Relaxed surfaces of Ni4Al3Ge (R3)

Miller indices refer to the conventional cell with roughly a = 6.5 Å, c = 7.8 Å. A slab's termination, or an adsorbate's site, needn't be the most stable one. Unless it was free, the lattice is the bulk crystal's, which may come from another functional.

A (10-11) slab (6 Al, 2 Ge and 8 Ni atoms), relaxed in RPBE with the first 8 atoms held:
16
Lattice="4.6753 0 0 -0.0443 4.6751 0 0 0 21.9766" pbc="T T F"
Al 2.286 0.955 5.826
Ni 4.619 0.061 5.92
Al 0.031 2.414 6.526
Ni 2.345 3.339 6.751
Al 0.929 0.072 8.108
Ni 3.31 0.999 8.106
Ge 3.238 3.268 9.02
Ni 0.968 2.354 9.062
Ni 4.622 4.639 10.429
Al 2.336 0.911 10.498
Al 0.027 2.324 11.34
Ni 2.339 3.3 11.376
Al 0.923 0.026 12.85
Ni 3.28 0.915 12.759
Ni 1.056 2.345 13.533
Ge 3.374 3.18 13.705

A (10-11) slab with Cl added as an adsorbate (12 Al, 1 Cl, 4 Ge and 16 Ni atoms), relaxed in RPBE with the first 16 atoms held:
33
Lattice="4.6311 4.6751 0 -4.7196 4.6751 0 0 0 21.9766" pbc="T T F"
Ge -1.325 3.19 5.758
Ge -1.369 7.865 5.758
Ni 1.026 2.357 5.924
Ni 0.982 7.032 5.924
Al -3.823 4.716 6.624
Al 0.852 4.716 6.624
Ni -1.464 5.602 6.715
Ni 3.212 5.602 6.715
Al 0.019 2.334 8.13
Ni -2.375 3.287 8.06
Ni 2.3 3.287 8.06
Al -0.026 7.01 8.13
Al -2.385 5.582 8.987
Al 2.29 5.582 8.987
Ni -0.069 4.65 9.062
Ni 4.606 4.65 9.062
Ni 0.948 2.349 10.429
Ni 0.903 7.013 10.416
Ge -1.441 3.272 10.464
Ge 3.229 3.262 10.467
Al -3.809 4.751 11.347
Ni 3.235 5.685 11.316
Al 0.839 4.732 11.387
Ni -1.455 5.683 11.408
Ni -2.363 3.332 12.675
Ni 2.341 3.319 12.708
Al 0.025 2.412 12.929
Al -0.017 7.086 12.896
Ni 4.541 4.724 13.517
Ni -0.089 4.735 13.647
Al 2.244 5.625 13.618
Al -2.481 5.616 13.765
Cl -1.278 5.291 15.676

A (10-11) slab with Cl added as an adsorbate (12 Al, 1 Cl, 4 Ge and 16 Ni atoms), relaxed in RPBE with the first 16 atoms held:
33
Lattice="4.6311 4.6751 0 -4.7196 4.6751 0 0 0 21.9766" pbc="T T F"
Al -2.434 5.631 5.826
Al 2.242 5.631 5.826
Ni -0.056 0.061 5.92
Ni -0.101 4.736 5.92
Al 0.031 2.414 6.526
Al -0.014 7.089 6.526
Ni -2.33 3.339 6.751
Ni 2.345 3.339 6.751
Al -3.791 4.747 8.108
Al 0.884 4.747 8.108
Ni -1.41 5.674 8.106
Ni 3.265 5.674 8.106
Ge -1.438 3.268 9.02
Ge 3.238 3.268 9.02
Ni 0.968 2.354 9.062
Ni 0.924 7.029 9.062
Ni -0.042 4.616 10.414
Al -2.395 5.572 10.495
Al 2.299 5.579 10.49
Ni -0.103 9.302 10.464
Al 0.005 6.983 11.303
Al 0.045 2.305 11.373
Ni -2.344 3.323 11.388
Ni 2.327 3.261 11.371
Ni -1.37 5.572 12.695
Ni 3.222 5.575 12.731
Al 0.889 4.651 12.837
Al -3.752 4.692 13.048
Ni 1.017 6.954 13.487
Ni 1.13 2.358 13.619
Ge -1.286 7.881 13.609
Ge -1.317 3.174 13.665
Cl -3.536 5.581 15.362

A (10-11) slab with OH added as an adsorbate (12 Al, 4 Ge, 1 H, 16 Ni and 1 O atoms), relaxed in RPBE with the first 16 atoms held:
34
Lattice="4.6311 4.6751 0 -4.7196 4.6751 0 0 0 21.9766" pbc="T T F"
Ge -1.325 3.19 5.758
Ge -1.369 7.865 5.758
Ni 1.026 2.357 5.924
Ni 0.982 7.032 5.924
Al -3.823 4.716 6.624
Al 0.852 4.716 6.624
Ni -1.464 5.602 6.715
Ni 3.212 5.602 6.715
Al 0.019 2.334 8.13
Ni -2.375 3.287 8.06
Ni 2.3 3.287 8.06
Al -0.026 7.01 8.13
Al -2.385 5.582 8.987
Al 2.29 5.582 8.987
Ni -0.069 4.65 9.062
Ni 4.606 4.65 9.062
Ni 0.947 2.351 10.427
Ni 0.904 7.012 10.419
Ge -1.439 3.274 10.464
Ge 3.225 3.267 10.471
Al -3.805 4.755 11.347
Ni 3.237 5.684 11.316
Al 0.843 4.73 11.39
Ni -1.456 5.687 11.406
Ni -2.355 3.333 12.671
Ni 2.341 3.316 12.721
Al 0.022 2.406 12.93
Al -0.003 7.084 12.874
Ni 4.544 4.713 13.515
Al 2.256 5.629 13.626
Ni -0.054 4.726 13.664
Al -2.482 5.61 13.775
O -1.403 5.333 15.222
H -1.08 6.103 15.717

A (10-11) slab with OH added as an adsorbate (12 Al, 4 Ge, 1 H, 16 Ni and 1 O atoms), relaxed in RPBE with the first 16 atoms held:
34
Lattice="4.6311 4.6751 0 -4.7196 4.6751 0 0 0 21.9766" pbc="T T F"
Al -2.434 5.631 5.826
Al 2.242 5.631 5.826
Ni -0.056 0.061 5.92
Ni -0.101 4.736 5.92
Al 0.031 2.414 6.526
Al -0.014 7.089 6.526
Ni -2.33 3.339 6.751
Ni 2.345 3.339 6.751
Al -3.791 4.747 8.108
Al 0.884 4.747 8.108
Ni -1.41 5.674 8.106
Ni 3.265 5.674 8.106
Ge -1.438 3.268 9.02
Ge 3.238 3.268 9.02
Ni 0.968 2.354 9.062
Ni 0.924 7.029 9.062
Ni -0.045 4.612 10.412
Al -2.398 5.566 10.501
Al 2.294 5.578 10.485
Ni -0.1 9.298 10.467
Al 0.001 6.982 11.303
Al 0.04 2.298 11.362
Ni -2.352 3.324 11.403
Ni 2.331 3.257 11.354
Ni -1.346 5.553 12.688
Ni 3.22 5.553 12.713
Al 0.897 4.622 12.83
Al -3.769 4.65 13.115
Ni 1.015 6.913 13.481
Ni 1.112 2.35 13.586
Ge -1.311 7.855 13.611
Ge -1.308 3.133 13.66
O -3.634 5.424 14.831
H -2.759 5.303 15.238
